Relaxed structures: YH2Cl

Films of YH2Cl with (11-20) faces were cut to different thicknesses. Each has the bulk's composition, and bare surfaces. Indices refer to the conventional cell of the ordered crystal (P6/mmm). The in-plane lattice was held at the bulk's, and all atoms relaxed.

YH2Cl (P6/mmm), relaxed in r2SCAN (VASP):
{"group": "P6/mmm", "cell": {"a": 3.835, "c": 5.263}, "sites": [["Cl", "1a", 0, 0, 0], ["H", "2d", "1/3", "2/3", 0.5], ["Y", "1b", 0, 0, 0.5]]}

YH2Cl (P6/mmm), relaxed in PBEsol (VASP):
{"group": "P6/mmm", "cell": {"a": 3.805, "c": 5.209}, "sites": [["Cl", "1a", 0, 0, 0], ["H", "2d", "1/3", "2/3", 0.5], ["Y", "1b", 0, 0, 0.5]]}

The (11-20) surface of YH2Cl (P6/mmm), 3.8 Å film, relaxed in r2SCAN (VASP):
8
Lattice="5.2631 0 0 0 6.6419 0 0 0 14.9026" pbc="T T F"
H 2.632 1.253 6.334
Cl 0 3.321 6.338
H 2.632 5.389 6.334
Y 2.632 3.321 6.895
Y 2.632 0 8.008
Cl 0 0 8.565
H 2.632 2.068 8.569
H 2.632 4.574 8.569

The (11-20) surface of YH2Cl (P6/mmm), 3.8 Å film, relaxed in PBEsol (VASP):
8
Lattice="5.2088 0 0 0 6.5905 0 0 0 14.9026" pbc="T T F"
Cl 0 3.295 6.285
H 2.604 1.21 6.355
H 2.604 5.38 6.355
Y 2.604 3.295 6.86
Y 2.604 0 8.042
H 2.604 2.085 8.548
H 2.604 4.505 8.548
Cl 0 0 8.617

The (11-20) surface of YH2Cl (P6/mmm), 7.6 Å film, relaxed in r2SCAN (VASP):
16
Lattice="5.2631 0 0 0 6.6419 0 0 0 18.7077" pbc="T T F"
Cl 0 3.321 6.142
H 2.632 1.228 6.428
H 2.632 5.414 6.428
Y 2.632 3.321 6.728
Y 2.632 0 8.183
Cl 0 0 8.455
H 2.632 2.23 8.48
H 2.632 4.412 8.48
H 2.632 1.091 10.228
H 2.632 5.551 10.228
Cl 0 3.321 10.253
Y 2.632 3.321 10.524
Y 2.632 0 11.98
H 2.632 2.093 12.279
H 2.632 4.549 12.279
Cl 0 0 12.566

The (11-20) surface of YH2Cl (P6/mmm), 7.6 Å film, relaxed in PBEsol (VASP):
16
Lattice="5.2088 0 0 0 6.5905 0 0 0 18.7077" pbc="T T F"
Cl 0 3.295 6.138
H 2.604 1.203 6.447
H 2.604 5.387 6.447
Y 2.604 3.295 6.737
Y 2.604 0 8.204
Cl 0 0 8.51
H 2.604 2.212 8.488
H 2.604 4.378 8.488
H 2.604 1.083 10.219
Cl 0 3.295 10.198
H 2.604 5.507 10.219
Y 2.604 3.295 10.504
Y 2.604 0 11.971
H 2.604 2.092 12.26
H 2.604 4.499 12.26
Cl 0 0 12.57

The (11-20) surface of YH2Cl (P6/mmm), 11.4 Å film, relaxed in r2SCAN (VASP):
24
Lattice="5.2631 0 0 0 6.6419 0 0 0 22.5128" pbc="T T F"
Cl 0 3.321 6.092
H 2.632 1.219 6.428
H 2.632 5.423 6.428
Y 2.632 3.321 6.683
Y 2.632 0 8.207
Cl 0 0 8.371
H 2.632 2.233 8.439
H 2.632 4.409 8.439
Cl 0 3.321 10.175
H 2.632 1.112 10.259
H 2.632 5.529 10.259
Y 2.632 3.321 10.396
Y 2.632 0 12.117
Cl 0 0 12.338
H 2.632 2.208 12.253
H 2.632 4.433 12.253
H 2.632 1.088 14.074
Cl 0 3.321 14.142
H 2.632 5.554 14.074
Y 2.632 3.321 14.306
Y 2.632 0 15.83
H 2.632 2.102 16.085
H 2.632 4.54 16.085
Cl 0 0 16.421

The (11-20) surface of YH2Cl (P6/mmm), 11.4 Å film, relaxed in PBEsol (VASP):
24
Lattice="5.2088 0 0 0 6.5905 0 0 0 22.5128" pbc="T T F"
Cl 0 3.295 6.103
H 2.604 1.194 6.463
H 2.604 5.396 6.463
Y 2.604 3.295 6.709
Y 2.604 0 8.242
Cl 0 0 8.434
H 2.604 2.215 8.462
H 2.604 4.375 8.462
Cl 0 3.295 10.135
H 2.604 1.104 10.263
H 2.604 5.487 10.263
Y 2.604 3.295 10.398
Y 2.604 0 12.115
H 2.604 2.192 12.249
H 2.604 4.399 12.249
Cl 0 0 12.377
H 2.604 1.08 14.051
Cl 0 3.295 14.079
H 2.604 5.51 14.051
Y 2.604 3.295 14.271
Y 2.604 0 15.804
H 2.604 2.101 16.05
H 2.604 4.489 16.05
Cl 0 0 16.41

The (11-20) surface of YH2Cl (P6/mmm), 15.2 Å film, relaxed in r2SCAN (VASP):
32
Lattice="5.2631 0 0 0 6.6419 0 0 0 26.3179" pbc="T T F"
Cl 0 3.321 6.065
H 2.632 1.217 6.416
H 2.632 5.424 6.416
Y 2.632 3.321 6.66
Y 2.632 0 8.2
Cl 0 0 8.316
H 2.632 2.233 8.418
H 2.632 4.408 8.418
Cl 0 3.321 10.14
H 2.632 1.109 10.256
H 2.632 5.533 10.256
Y 2.632 3.321 10.355
Y 2.632 0 12.145
Cl 0 0 12.233
H 2.632 2.212 12.221
H 2.632 4.43 12.221
H 2.632 1.109 14.097
Cl 0 3.321 14.085
H 2.632 5.532 14.097
Y 2.632 3.321 14.173
Y 2.632 0 15.963
H 2.632 2.212 16.062
H 2.632 4.43 16.062
Cl 0 0 16.178
H 2.632 1.087 17.9
H 2.632 5.554 17.9
Cl 0 3.321 18.002
Y 2.632 3.321 18.118
Y 2.632 0 19.658
H 2.632 2.103 19.902
H 2.632 4.538 19.902
Cl 0 0 20.253

The (11-20) surface of YH2Cl (P6/mmm), 15.2 Å film, relaxed in PBEsol (VASP):
32
Lattice="5.2088 0 0 0 6.5905 0 0 0 26.3179" pbc="T T F"
Cl 0 3.295 6.093
H 2.604 1.192 6.466
H 2.604 5.398 6.466
Y 2.604 3.295 6.702
Y 2.604 0 8.25
Cl 0 0 8.4
H 2.604 2.215 8.456
H 2.604 4.376 8.456
Cl 0 3.295 10.11
H 2.604 1.1 10.276
H 2.604 5.491 10.276
Y 2.604 3.295 10.373
Y 2.604 0 12.157
H 2.604 2.194 12.231
H 2.604 4.397 12.231
Cl 0 0 12.28
Cl 0 3.295 14.038
H 2.604 1.102 14.087
H 2.604 5.489 14.087
Y 2.604 3.295 14.161
Y 2.604 0 15.945
H 2.604 2.196 16.041
H 2.604 4.395 16.041
Cl 0 0 16.208
H 2.604 1.081 17.861
Cl 0 3.295 17.917
H 2.604 5.51 17.861
Y 2.604 3.295 18.068
Y 2.604 0 19.616
H 2.604 2.103 19.852
H 2.604 4.488 19.852
Cl 0 0 20.225
